Relaxed structures: P63/mmc Ti(10-10) on F-43m CdTe(110)

7 cells of Ti(10-10) on 3 of CdTe(110), with [0001] along [1-10]; the film is strained by −0.5% and −4.5% in the plane and +3.0% along its normal. The learned potential PET-MAD placed the film on the substrate, for up to three pairs of terminations. DFT then relaxed up to 6 Å on each side of the interface, with the rest of the substrate held and the rest of the film rigid, and the same atoms of each slab alone.

The strained slab of P63/mmc Ti(10-10) alone (Ti70), relaxed in r2SCAN+rVV10:
70
Lattice="4.6152 0 0 0 19.5807 0 0 0 25.6" pbc="T T F"
Ti 0.792 2.406 7.174
Ti 0.792 5.203 7.174
Ti 0.792 8 7.174
Ti 0.792 10.797 7.174
Ti 0.792 13.595 7.174
Ti 0.792 16.392 7.174
Ti 0.792 19.189 7.174
Ti 3.102 1.006 8.166
Ti 3.102 3.803 8.166
Ti 3.102 6.6 8.166
Ti 3.102 9.398 8.166
Ti 3.102 12.195 8.166
Ti 3.102 14.992 8.166
Ti 3.102 17.789 8.166
Ti 0.795 1.008 9.636
Ti 0.795 3.805 9.636
Ti 0.795 6.603 9.636
Ti 0.795 9.4 9.636
Ti 0.795 12.197 9.636
Ti 0.795 14.994 9.636
Ti 0.795 17.791 9.636
Ti 3.103 2.408 10.746
Ti 3.103 5.205 10.746
Ti 3.103 8.002 10.746
Ti 3.103 10.8 10.746
Ti 3.103 13.597 10.746
Ti 3.103 16.394 10.746
Ti 3.103 19.192 10.746
Ti 0.797 2.404 12.289
Ti 0.797 5.201 12.289
Ti 0.797 7.998 12.289
Ti 0.797 10.795 12.289
Ti 0.797 13.592 12.289
Ti 0.797 16.39 12.289
Ti 0.797 19.187 12.289
Ti 3.106 1.012 13.313
Ti 3.106 3.81 13.313
Ti 3.106 6.607 13.313
Ti 3.106 9.404 13.313
Ti 3.106 12.201 13.313
Ti 3.106 14.999 13.313
Ti 3.106 17.796 13.313
Ti 0.794 1.005 14.863
Ti 0.794 3.803 14.863
Ti 0.794 6.6 14.863
Ti 0.794 9.397 14.863
Ti 0.794 12.194 14.863
Ti 0.794 14.992 14.863
Ti 0.794 17.789 14.863
Ti 3.101 2.41 15.937
Ti 3.101 5.207 15.937
Ti 3.101 8.004 15.937
Ti 3.101 10.802 15.937
Ti 3.101 13.599 15.937
Ti 3.101 16.396 15.937
Ti 3.101 19.193 15.937
Ti 0.795 2.398 17.404
Ti 0.795 5.195 17.404
Ti 0.795 7.992 17.404
Ti 0.795 10.79 17.404
Ti 0.795 13.587 17.404
Ti 0.795 16.384 17.404
Ti 0.795 19.181 17.404
Ti 3.1 1.007 18.422
Ti 3.1 3.804 18.422
Ti 3.1 6.601 18.422
Ti 3.1 9.399 18.422
Ti 3.1 12.196 18.422
Ti 3.1 14.993 18.422
Ti 3.1 17.791 18.422
